Relaxed structures: R-3m RbTmO2(10-14) on Pnma CsPbBr3(010)

5 cells of RbTmO2(10-14) on 2 of CsPbBr3(010), with [20-2-1] along [001]; the film is strained by +5.0% and −0.9% in the plane and −1.3% along its normal. The learned potential PET-MAD placed the film on the substrate, for up to three pairs of terminations. DFT then relaxed up to 6 Å on each side of the interface, with the rest of the substrate held and the rest of the film rigid, and the same atoms of each slab alone.

The interface (48 Br, 16 Cs, 80 O, 16 Pb, 40 Rb and 40 Tm atoms), relaxed in r2SCAN+rVV10:
240
Lattice="7.9385 0 0 0 16.858 0 0 0 56" pbc="T T F"
Br 0.334 0.029 7.12
Br 3.622 4.257 7.125
Br 0.334 8.458 7.12
Br 3.622 12.686 7.125
Cs 7.91 3.66 7.407
Cs 4.011 7.874 7.408
Cs 7.91 12.089 7.407
Cs 4.011 16.303 7.408
Br 5.485 1.664 9.727
Br 6.424 5.88 9.729
Br 5.485 10.093 9.727
Br 6.424 14.309 9.729
Pb 3.96 4.213 10.048
Pb 0.011 8.424 10.044
Pb 3.96 12.642 10.048
Pb 0.011 16.853 10.044
Br 1.503 2.573 10.517
Br 2.468 6.785 10.517
Br 1.503 11.002 10.517
Br 2.468 15.214 10.517
Cs 3.791 0.582 13.079
Br 4.482 4.184 13.079
Cs 0.179 4.796 13.079
Br 7.426 8.398 13.079
Cs 3.791 9.011 13.079
Br 4.482 12.613 13.079
Cs 0.179 13.225 13.079
Br 7.426 16.827 13.079
Br 1.507 2.561 15.61
Br 2.463 6.776 15.61
Br 1.507 10.99 15.61
Br 2.463 15.204 15.61
Pb 0 0 16.018
Pb 3.969 4.215 16.018
Pb 0 8.429 16.018
Pb 3.969 12.643 16.018
Br 5.476 1.653 16.427
Br 6.432 5.868 16.427
Br 5.476 10.083 16.427
Br 6.432 14.297 16.427
Br 0.513 0.031 18.957
Cs 7.76 3.633 18.957
Br 3.457 4.245 18.957
Cs 4.148 7.847 18.957
Br 0.513 8.46 18.957
Cs 7.76 12.062 18.957
Br 3.457 12.674 18.957
Cs 4.148 16.276 18.957
Br 5.476 1.653 21.488
Br 6.432 5.868 21.488
Br 5.476 10.083 21.488
Br 6.432 14.297 21.488
Pb 0 0 21.897
Pb 3.969 4.215 21.897
Pb 0 8.429 21.897
Pb 3.969 12.643 21.897
Br 1.507 2.561 22.305
Br 2.463 6.776 22.305
Br 1.507 10.99 22.305
Br 2.463 15.204 22.305
Cs 0.244 13.301 24.705
Cs 3.8 0.579 24.78
Br 7.511 8.477 24.815
Br 7.499 16.837 24.813
Br 4.593 4.202 24.925
Cs 0.281 4.89 24.895
Cs 3.784 8.94 24.864
Br 4.477 12.677 24.922
Br 1.6 11.192 27.345
Br 1.712 2.602 27.412
Br 2.415 6.574 27.46
Br 2.582 15.341 27.464
Pb 4.175 4.257 27.679
Pb 4.088 12.839 27.697
Br 6.692 14.074 27.915
Br 6.386 6.164 28.034
Br 5.319 10.159 28.03
Br 5.328 1.327 28.087
Pb 7.879 8.831 28.24
Pb 7.848 16.713 28.278
Rb 2.693 0.938 30.313
Rb 1.878 4.282 30.426
O 7.641 9.258 30.421
O 7.616 16.161 30.447
Rb 2.589 7.577 30.629
Rb 2.432 10.973 30.624
Rb 2.317 14.365 30.673
O 7.591 2.595 30.876
O 7.654 5.949 31.046
Tm 6.211 11.033 31.003
O 7.625 12.675 30.959
Tm 6.226 14.352 30.999
Tm 6.16 0.999 31.058
Tm 6.233 4.288 31.117
Tm 6.211 7.543 31.101
O 4.721 12.696 31.055
O 4.689 2.622 31.207
O 4.718 5.967 31.207
O 4.76 9.299 31.236
O 4.746 16.051 31.19
O 6.05 0.899 33.197
O 6.021 4.266 33.244
O 6.074 7.648 33.228
O 6.067 11.02 33.157
O 6.068 14.38 33.157
Rb 0.715 9.304 33.277
Rb 0.711 16.112 33.261
Rb 0.697 2.588 33.356
Tm 4.494 2.595 33.415
Tm 4.51 5.94 33.431
Tm 4.557 9.325 33.414
Rb 0.645 12.698 33.417
Tm 4.54 12.702 33.41
Tm 4.542 16.073 33.392
Rb 0.687 5.942 33.457
O 3.042 0.881 33.627
O 3.05 7.654 33.629
O 3.062 11.025 33.612
O 3.058 14.369 33.612
O 3.034 4.278 33.657
O 4.465 2.618 35.655
O 4.465 5.989 35.655
O 4.465 9.361 35.655
O 4.465 12.733 35.655
O 4.465 16.104 35.655
Tm 2.918 0.872 35.885
Rb 6.885 0.87 35.888
Tm 2.918 4.244 35.885
Rb 6.885 4.242 35.888
Tm 2.918 7.615 35.885
Rb 6.885 7.614 35.888
Tm 2.918 10.987 35.885
Rb 6.885 10.985 35.888
Tm 2.918 14.358 35.885
Rb 6.885 14.357 35.888
O 1.368 2.495 36.117
O 1.368 5.867 36.117
O 1.368 9.238 36.117
O 1.368 12.61 36.117
O 1.368 15.981 36.117
O 2.857 0.932 38.139
O 2.857 4.304 38.139
O 2.857 7.675 38.139
O 2.857 11.047 38.139
O 2.857 14.418 38.139
Tm 1.31 2.558 38.37
Rb 5.277 2.556 38.372
Tm 1.31 5.93 38.37
Rb 5.277 5.928 38.372
Tm 1.31 9.301 38.37
Rb 5.277 9.299 38.372
Tm 1.31 12.673 38.37
Rb 5.277 12.671 38.372
Tm 1.31 16.044 38.37
Rb 5.277 16.043 38.372
O 7.699 0.809 38.601
O 7.699 4.181 38.601
O 7.699 7.552 38.601
O 7.699 10.924 38.601
O 7.699 14.296 38.601
O 1.249 2.618 40.624
O 1.249 5.989 40.624
O 1.249 9.361 40.624
O 1.249 12.733 40.624
O 1.249 16.104 40.624
Rb 3.669 0.87 40.856
Tm 7.64 0.872 40.854
Rb 3.669 4.242 40.856
Tm 7.64 4.244 40.854
Rb 3.669 7.614 40.856
Tm 7.64 7.615 40.854
Rb 3.669 10.985 40.856
Tm 7.64 10.987 40.854
Rb 3.669 14.357 40.856
Tm 7.64 14.358 40.854
O 6.091 2.495 41.086
O 6.091 5.867 41.086
O 6.091 9.238 41.086
O 6.091 12.61 41.086
O 6.091 15.981 41.086
O 7.58 0.932 43.108
O 7.58 4.304 43.108
O 7.58 7.675 43.108
O 7.58 11.047 43.108
O 7.58 14.418 43.108
Rb 2.061 2.556 43.341
Tm 6.032 2.558 43.339
Rb 2.061 5.928 43.341
Tm 6.032 5.93 43.339
Rb 2.061 9.299 43.341
Tm 6.032 9.301 43.339
Rb 2.061 12.671 43.341
Tm 6.032 12.673 43.339
Rb 2.061 16.043 43.341
Tm 6.032 16.044 43.339
O 4.483 0.809 43.57
O 4.483 4.181 43.57
O 4.483 7.552 43.57
O 4.483 10.924 43.57
O 4.483 14.296 43.57
O 5.909 2.528 45.669
O 5.909 5.899 45.669
O 5.909 9.271 45.669
O 5.909 12.643 45.669
O 5.909 16.014 45.669
Rb 0.312 0.849 45.893
Tm 4.398 0.843 45.905
Rb 0.312 4.22 45.893
Tm 4.398 4.215 45.905
Rb 0.312 7.592 45.893
Tm 4.398 7.586 45.905
Rb 0.312 10.963 45.893
Tm 4.398 10.958 45.905
Rb 0.312 14.335 45.893
Tm 4.398 14.33 45.905
O 2.821 2.528 46.07
O 2.821 5.9 46.07
O 2.821 9.271 46.07
O 2.821 12.643 46.07
O 2.821 16.014 46.07
O 4.18 0.845 48.181
O 4.18 4.216 48.181
O 4.18 7.588 48.181
O 4.18 10.959 48.181
O 4.18 14.331 48.181
Tm 2.584 2.528 48.256
Tm 2.584 5.9 48.256
Tm 2.584 9.271 48.256
Tm 2.584 12.643 48.256
Tm 2.584 16.015 48.256
O 1.153 0.845 48.49
O 1.153 4.217 48.49
O 1.153 7.588 48.49
O 1.153 10.96 48.49
O 1.153 14.332 48.49
Rb 6.587 2.531 48.737
Rb 6.587 5.902 48.737
Rb 6.587 9.274 48.737
Rb 6.587 12.646 48.737
Rb 6.587 16.017 48.737

The strained slab of R-3m RbTmO2(10-14) alone (80 O, 40 Rb and 40 Tm atoms), relaxed in r2SCAN+rVV10:
160
Lattice="7.9385 0 0 0 16.858 0 0 0 32" pbc="T T F"
Rb 2.339 0.908 7.028
Rb 2.319 4.28 7.025
Rb 2.333 7.652 7.028
Rb 2.33 11.023 7.026
Rb 2.323 14.395 7.027
O 7.626 2.597 7.25
O 7.626 5.966 7.25
O 7.626 9.339 7.251
O 7.626 12.71 7.25
O 7.626 16.081 7.251
Tm 6.252 0.91 7.495
O 4.694 2.595 7.55
Tm 6.249 4.281 7.494
O 4.694 5.968 7.55
Tm 6.251 7.653 7.495
O 4.694 9.339 7.55
Tm 6.251 11.024 7.495
O 4.694 12.71 7.55
Tm 6.25 14.396 7.494
O 4.694 16.083 7.55
O 6.02 0.91 9.612
O 6.019 4.282 9.611
O 6.019 7.653 9.611
O 6.019 11.025 9.611
O 6.019 14.396 9.611
Rb 0.642 2.593 9.784
Tm 4.488 2.595 9.788
Rb 0.642 5.965 9.783
Tm 4.488 5.966 9.787
Rb 0.641 9.337 9.784
Tm 4.489 9.338 9.788
Rb 0.642 12.708 9.783
Tm 4.488 12.71 9.787
Rb 0.642 16.08 9.784
Tm 4.489 16.081 9.788
O 3.008 0.909 10.001
O 3.008 4.28 10.001
O 3.008 7.652 10.001
O 3.008 11.023 10.001
O 3.008 14.395 10.001
O 4.42 2.628 12.043
O 4.42 5.999 12.043
O 4.42 9.371 12.043
O 4.42 12.742 12.043
O 4.42 16.114 12.043
Tm 2.873 0.882 12.274
Rb 6.841 0.88 12.276
Tm 2.873 4.253 12.274
Rb 6.841 4.252 12.276
Tm 2.873 7.625 12.274
Rb 6.841 7.623 12.276
Tm 2.873 10.997 12.274
Rb 6.841 10.995 12.276
Tm 2.873 14.368 12.274
Rb 6.841 14.367 12.276
O 1.323 2.505 12.505
O 1.323 5.876 12.505
O 1.323 9.248 12.505
O 1.323 12.62 12.505
O 1.323 15.991 12.505
O 2.812 0.942 14.528
O 2.812 4.314 14.528
O 2.812 7.685 14.528
O 2.812 11.057 14.528
O 2.812 14.428 14.528
Tm 1.265 2.568 14.758
Rb 5.233 2.566 14.76
Tm 1.265 5.939 14.758
Rb 5.233 5.938 14.76
Tm 1.265 9.311 14.758
Rb 5.233 9.309 14.76
Tm 1.265 12.682 14.758
Rb 5.233 12.681 14.76
Tm 1.265 16.054 14.758
Rb 5.233 16.052 14.76
O 7.654 0.819 14.99
O 7.654 4.191 14.99
O 7.654 7.562 14.99
O 7.654 10.934 14.99
O 7.654 14.305 14.99
O 1.204 2.628 17.012
O 1.204 5.999 17.012
O 1.204 9.371 17.012
O 1.204 12.742 17.012
O 1.204 16.114 17.012
Rb 3.625 0.88 17.245
Tm 7.596 0.882 17.243
Rb 3.625 4.252 17.245
Tm 7.596 4.253 17.243
Rb 3.625 7.623 17.245
Tm 7.596 7.625 17.243
Rb 3.625 10.995 17.245
Tm 7.596 10.997 17.243
Rb 3.625 14.367 17.245
Tm 7.596 14.368 17.243
O 6.046 2.505 17.474
O 6.046 5.876 17.474
O 6.046 9.248 17.474
O 6.046 12.62 17.474
O 6.046 15.991 17.474
O 7.535 0.942 19.497
O 7.535 4.314 19.497
O 7.535 7.685 19.497
O 7.535 11.057 19.497
O 7.535 14.428 19.497
Rb 2.017 2.566 19.729
Tm 5.987 2.568 19.727
Rb 2.017 5.938 19.729
Tm 5.987 5.939 19.727
Rb 2.017 9.309 19.729
Tm 5.987 9.311 19.727
Rb 2.017 12.681 19.729
Tm 5.987 12.682 19.727
Rb 2.017 16.052 19.729
Tm 5.987 16.054 19.727
O 4.438 0.819 19.959
O 4.438 4.191 19.959
O 4.438 7.562 19.959
O 4.438 10.934 19.959
O 4.438 14.305 19.959
O 5.864 2.538 22.057
O 5.864 5.909 22.057
O 5.864 9.281 22.057
O 5.864 12.652 22.057
O 5.864 16.024 22.057
Rb 0.267 0.858 22.281
Tm 4.353 0.853 22.294
Rb 0.267 4.23 22.281
Tm 4.353 4.225 22.294
Rb 0.267 7.601 22.281
Tm 4.353 7.596 22.294
Rb 0.267 10.973 22.281
Tm 4.353 10.968 22.294
Rb 0.267 14.345 22.281
Tm 4.353 14.339 22.294
O 2.776 2.538 22.458
O 2.776 5.909 22.458
O 2.776 9.281 22.458
O 2.776 12.653 22.458
O 2.776 16.024 22.458
O 4.136 0.854 24.569
Tm 2.539 2.538 24.644
O 4.136 4.226 24.569
Tm 2.539 5.91 24.644
O 4.136 7.598 24.569
Tm 2.539 9.281 24.644
O 4.136 10.969 24.569
Tm 2.539 12.653 24.644
O 4.136 14.341 24.569
Tm 2.539 16.024 24.644
O 1.109 0.855 24.878
O 1.109 4.227 24.878
O 1.109 7.598 24.878
O 1.109 10.97 24.878
O 1.109 14.341 24.878
Rb 6.542 2.541 25.125
Rb 6.542 5.912 25.125
Rb 6.542 9.284 25.125
Rb 6.542 12.655 25.125
Rb 6.542 16.027 25.125

The interface (48 Br, 16 Cs, 80 O, 16 Pb, 40 Rb and 40 Tm atoms), relaxed in r2SCAN+rVV10:
240
Lattice="7.9385 0 0 0 16.858 0 0 0 56" pbc="T T F"
Br 1.505 2.503 7.058
Br 2.477 6.724 7.058
Br 1.505 10.932 7.058
Br 2.477 15.153 7.058
Pb 3.928 4.142 7.28
Pb 0.044 8.354 7.28
Pb 3.928 12.571 7.28
Pb 0.044 16.783 7.28
Br 5.606 1.722 7.839
Br 6.309 5.936 7.846
Br 5.606 10.151 7.839
Br 6.309 14.365 7.846
Br 0.515 0.004 10.106
Br 3.457 4.221 10.11
Br 0.515 8.433 10.106
Br 3.457 12.65 10.11
Cs 7.768 3.653 10.157
Cs 4.153 7.87 10.156
Cs 7.768 12.082 10.157
Cs 4.153 16.299 10.156
Br 5.476 1.653 12.703
Br 6.432 5.868 12.703
Br 5.476 10.083 12.703
Br 6.432 14.297 12.703
Pb 0 0 13.111
Pb 3.969 4.215 13.111
Pb 0 8.429 13.111
Pb 3.969 12.643 13.111
Br 1.507 2.561 13.519
Br 2.463 6.776 13.519
Br 1.507 10.99 13.519
Br 2.463 15.204 13.519
Cs 3.791 0.582 16.05
Br 4.482 4.184 16.05
Cs 0.179 4.796 16.05
Br 7.426 8.398 16.05
Cs 3.791 9.011 16.05
Br 4.482 12.613 16.05
Cs 0.179 13.225 16.05
Br 7.426 16.827 16.05
Br 1.507 2.561 18.581
Br 2.463 6.776 18.581
Br 1.507 10.99 18.581
Br 2.463 15.204 18.581
Pb 0 0 18.989
Pb 3.969 4.215 18.989
Pb 0 8.429 18.989
Pb 3.969 12.643 18.989
Br 5.476 1.653 19.398
Br 6.432 5.868 19.398
Br 5.476 10.083 19.398
Br 6.432 14.297 19.398
Br 0.513 0.031 21.929
Cs 7.76 3.633 21.929
Br 3.457 4.245 21.929
Cs 4.148 7.847 21.929
Br 0.513 8.46 21.929
Cs 7.76 12.062 21.929
Br 3.457 12.674 21.929
Cs 4.148 16.276 21.929
Br 6.442 5.912 24.391
Br 5.444 10.044 24.386
Br 6.507 14.269 24.531
Br 5.549 1.64 24.591
Pb 4.061 4.245 24.857
Pb 7.883 8.479 24.919
Pb 4.062 12.605 24.921
Pb 0.059 16.847 24.931
Br 1.593 2.528 25.137
Br 2.358 6.675 25.136
Br 1.542 10.985 25.36
Br 2.572 15.218 25.403
Cs 0.201 4.712 27.496
Cs 3.479 8.769 27.739
Br 4.856 12.169 27.72
Cs 0.334 13.371 27.662
Cs 3.511 0.886 27.817
Br 4.505 4.48 27.788
Br 7.452 8.248 27.888
Br 7.766 0.162 27.973
Rb 5.555 6.595 30.546
Rb 5.761 10.025 30.542
Rb 5.572 3.222 30.726
O 2.868 8.303 30.728
Rb 5.406 13.36 30.74
Rb 5.707 16.69 30.721
O 2.858 1.542 30.75
O 2.872 15.061 30.877
O 2.87 4.94 30.979
O 2.889 11.672 30.967
Tm 1.465 16.722 31.111
Tm 1.526 3.247 31.186
O 7.913 4.92 31.171
Tm 1.501 6.622 31.158
Tm 1.518 9.993 31.173
O 7.932 11.685 31.218
Tm 1.539 13.355 31.225
O 7.904 15.012 31.247
O 7.901 1.581 31.285
O 7.921 8.313 31.3
O 1.321 3.245 33.298
O 1.31 6.61 33.28
O 1.322 9.991 33.293
O 1.316 13.361 33.325
O 1.313 16.727 33.257
Rb 3.877 1.547 33.392
Rb 3.922 8.297 33.353
Rb 3.861 15.05 33.445
Tm 7.729 1.556 33.48
Rb 3.872 4.942 33.463
Tm 7.711 4.933 33.47
Tm 7.721 8.299 33.476
Rb 3.886 11.644 33.466
Tm 7.713 11.669 33.479
Tm 7.718 15.041 33.479
O 6.243 3.246 33.69
O 6.244 6.604 33.692
O 6.245 9.993 33.692
O 6.241 13.355 33.697
O 6.239 16.726 33.685
O 7.657 1.589 35.721
O 7.657 4.961 35.721
O 7.657 8.333 35.721
O 7.657 11.704 35.721
O 7.657 15.076 35.721
Rb 2.139 3.213 35.954
Tm 6.11 3.215 35.952
Rb 2.139 6.585 35.954
Tm 6.11 6.587 35.952
Rb 2.139 9.957 35.954
Tm 6.11 9.958 35.952
Rb 2.139 13.328 35.954
Tm 6.11 13.33 35.952
Rb 2.139 16.7 35.954
Tm 6.11 16.702 35.952
O 4.56 1.467 36.183
O 4.56 4.838 36.183
O 4.56 8.21 36.183
O 4.56 11.581 36.183
O 4.56 14.953 36.183
O 6.049 3.275 38.206
O 6.049 6.647 38.206
O 6.049 10.018 38.206
O 6.049 13.39 38.206
O 6.049 16.762 38.206
Rb 0.531 1.528 38.438
Tm 4.502 1.53 38.436
Rb 0.531 4.899 38.438
Tm 4.502 4.901 38.436
Rb 0.531 8.271 38.438
Tm 4.502 8.273 38.436
Rb 0.531 11.643 38.438
Tm 4.502 11.644 38.436
Rb 0.531 15.014 38.438
Tm 4.502 15.016 38.436
O 2.952 3.152 38.668
O 2.952 6.524 38.668
O 2.952 9.895 38.668
O 2.952 13.267 38.668
O 2.952 16.639 38.668
O 4.441 1.589 40.69
O 4.441 4.961 40.69
O 4.441 8.333 40.69
O 4.441 11.704 40.69
O 4.441 15.076 40.69
Tm 2.894 3.215 40.921
Rb 6.861 3.213 40.923
Tm 2.894 6.587 40.921
Rb 6.861 6.585 40.923
Tm 2.894 9.958 40.921
Rb 6.861 9.957 40.923
Tm 2.894 13.33 40.921
Rb 6.861 13.328 40.923
Tm 2.894 16.702 40.921
Rb 6.861 16.7 40.923
O 1.344 1.467 41.152
O 1.344 4.838 41.152
O 1.344 8.21 41.152
O 1.344 11.581 41.152
O 1.344 14.953 41.152
O 2.833 3.275 43.175
O 2.833 6.647 43.175
O 2.833 10.018 43.175
O 2.833 13.39 43.175
O 2.833 16.762 43.175
Tm 1.286 1.529 43.405
Rb 5.253 1.528 43.407
Tm 1.286 4.901 43.405
Rb 5.253 4.899 43.407
Tm 1.286 8.273 43.405
Rb 5.253 8.271 43.407
Tm 1.286 11.644 43.405
Rb 5.253 11.643 43.407
Tm 1.286 15.016 43.405
Rb 5.253 15.014 43.407
O 7.675 3.152 43.637
O 7.675 6.524 43.637
O 7.675 9.895 43.637
O 7.675 13.267 43.637
O 7.675 16.639 43.637
O 1.163 1.499 45.735
O 1.163 4.871 45.735
O 1.163 8.242 45.735
O 1.163 11.614 45.735
O 1.163 14.986 45.735
Rb 3.504 3.192 45.959
Tm 7.59 3.186 45.971
Rb 3.504 6.563 45.959
Tm 7.59 6.558 45.971
Rb 3.504 9.935 45.959
Tm 7.59 9.93 45.971
Rb 3.504 13.306 45.959
Tm 7.59 13.301 45.971
Rb 3.504 16.678 45.959
Tm 7.59 16.673 45.971
O 6.013 1.5 46.136
O 6.013 4.871 46.136
O 6.013 8.243 46.136
O 6.013 11.614 46.136
O 6.013 14.986 46.136
O 7.372 3.188 48.247
O 7.372 6.559 48.247
O 7.372 9.931 48.247
O 7.372 13.303 48.247
O 7.372 16.674 48.247
Tm 5.776 1.5 48.322
Tm 5.776 4.871 48.322
Tm 5.776 8.243 48.322
Tm 5.776 11.614 48.322
Tm 5.776 14.986 48.322
O 4.345 3.188 48.556
O 4.345 6.56 48.556
O 4.345 9.932 48.556
O 4.345 13.303 48.556
O 4.345 16.675 48.556
Rb 1.841 1.502 48.803
Rb 1.841 4.874 48.803
Rb 1.841 8.245 48.803
Rb 1.841 11.617 48.803
Rb 1.841 14.989 48.803
